Relaxed point defects in Pt6SnIn (Fm-3m)

Each is one defect in a periodic cell, named by the atoms that it adds and removes. Nearby atoms may have rearranged, and its site needn't be the most stable one. Unless it was free, the lattice is the bulk crystal's, which may come from another functional.

One Pt vacancy (In6Pt35Sn6), relaxed in r2SCAN:
47
Lattice="8.0363 4.0181 -4.0181 4.0181 -8.0363 -4.0181 -8.0363 4.0181 -4.0181" pbc="T T T"
Pt 2.006 0.02 -10.052
Pt 4.024 -1.996 -10.042
Pt 2.005 4.004 -10.039
In 4.019 0.088 -8.125
Pt 2.006 2.016 -8.056
Sn 4.018 -4.009 -8.027
Pt -2.006 -2.016 -8.017
Pt 2.014 -1.99 -8.041
Pt 6.024 -1.993 -8.045
Pt 10.041 -2.015 -8.022
Sn 0 0 -8.036
Pt -2.014 1.99 -8.031
In -0.015 4.023 -8.037
Sn -4.018 -3.916 -7.934
Pt 2.027 4.02 -6.052
Pt 4.012 -6.024 -6.014
Pt -2.005 -4.004 -6.034
Pt 2.012 -4.027 -6.011
Pt 6.023 -4.023 -6.008
Pt -0.005 -2.013 -6.023
Pt 4.018 -2.009 -6.027
Pt 8.041 -2.005 -6.031
Pt -2.006 -0.02 -6.021
Pt 2.014 0.005 -6.046
Pt 6.024 0.008 -6.043
Pt -4.024 1.996 -6.031
Pt 0 2.046 -5.99
Pt 4.024 2.006 -6.041
Pt -2.009 4.018 -6.027
Sn -4.018 -0.102 -4.12
Sn 0 -4.018 -4.018
Pt -2.005 -2.003 -4.033
Pt 2.012 -2.025 -4.01
In 0.015 -0.001 -4.013
Sn 4.018 -0.01 -4.028
Pt -6.027 2.009 -4.018
Pt -2.027 1.984 -4.016
Pt 2.009 2.009 -4.018
Pt 6.045 2.034 -4.02
In -4.003 4.013 -4.017
In 4.003 4.019 -4.023
In 4.017 -4.106 -3.93
Pt -4.018 1.954 -2.064
Pt 0 -1.954 -1.954
Pt -2.009 0 -2.009
Pt 1.991 -0.002 -1.984
Pt 4.018 1.972 -2.046
